Tetragonal Li3InAl2S6 from first principles

Li3InAl2S6 was derived from Ag3InAl2Se6 (I-4; itself a constructed crystal) by replacing Ag by Li, then replacing Se by S.

r2SCAN: meta-GGA DFT (our DFT code), gave the structure
HSE06: hybrid DFT (VASP), at the r2SCAN geometry
PBEsol: plane-wave DFT (our DFT code), relaxed for itself
PET-MAD-S 1.6: machine-learned potential, relaxed for itself

Computing times, on virtual CPUs of a shared Intel Xeon server
Method | k-points | One run
r2SCAN (our DFT code) | 4×4×4 | 2.7 min on 1 CPU
PBEsol (our DFT code) | 4×4×4 | 74 s on 1 CPU
MVS (VASP) | 4×4×4 | not given
HSE06 (VASP) | 2×2×2 | not given
DD-r2SCANH (VASP) | 2×2×2 | not given
PET-MAD-S 1.6 | n/a | 1 s on 1 CPU
One run is the wall time to compute the 24-atom cell from scratch, at fixed geometry with those k-points, plus any analysis of its bands, orbitals and charges, which differs between methods. One run of DD-r2SCANH (VASP) leaves out the run for its permittivity.

The formation energy's elemental references include the S8 molecule.

The crystal is tetragonal, I-4 (No. 82), with a = 5.613 Å, c = 31.652 Å. Its sites are Al 2b (0, 0, 1/2), 2d (1/2, 0, 1/4), 4f (0, 1/2, 0.0798); S 8g (0.248, 0.277, 0.0396), 8g (0.235, 0.263, 0.3804), 8g (0.270, 0.241, 0.2100); Li 2a (0, 0, 0), 2c (0, 1/2, 1/4), 4e (0, 0, 0.3360), 4f (1/2, 0, 0.0793); In 4e (0, 0, 0.1655). Li has 4 S at 2.43 to 2.45 Å; Al has 4 S at 2.26 to 2.27 Å; In has 4 S at 2.47 Å.

Property | r2SCAN | HSE06 | PBEsol | PET-MAD-S 1.6
Band gap (eV) | 3.65 | 4.26 | 3.04 | n/a
Formation energy (eV/atom) | −1.380 | n/a | −1.180 | −1.388
Volume per atom (Å³) | 20.78 | n/a | 20.48 | 20.84
Mean static permittivity | 6.9 | n/a | 7.3 | n/a
Bulk modulus (GPa) | n/a | n/a | 45 | 45
Harmonic-mean electron mass (m_e) | 0.479 | n/a | 0.412 | n/a

In r2SCAN the gap is direct; the valence edge is mainly S p; the conduction edge is mainly In s, S p and S s.

At 0 K, r2SCAN finds no imaginary vibration at the zone centre.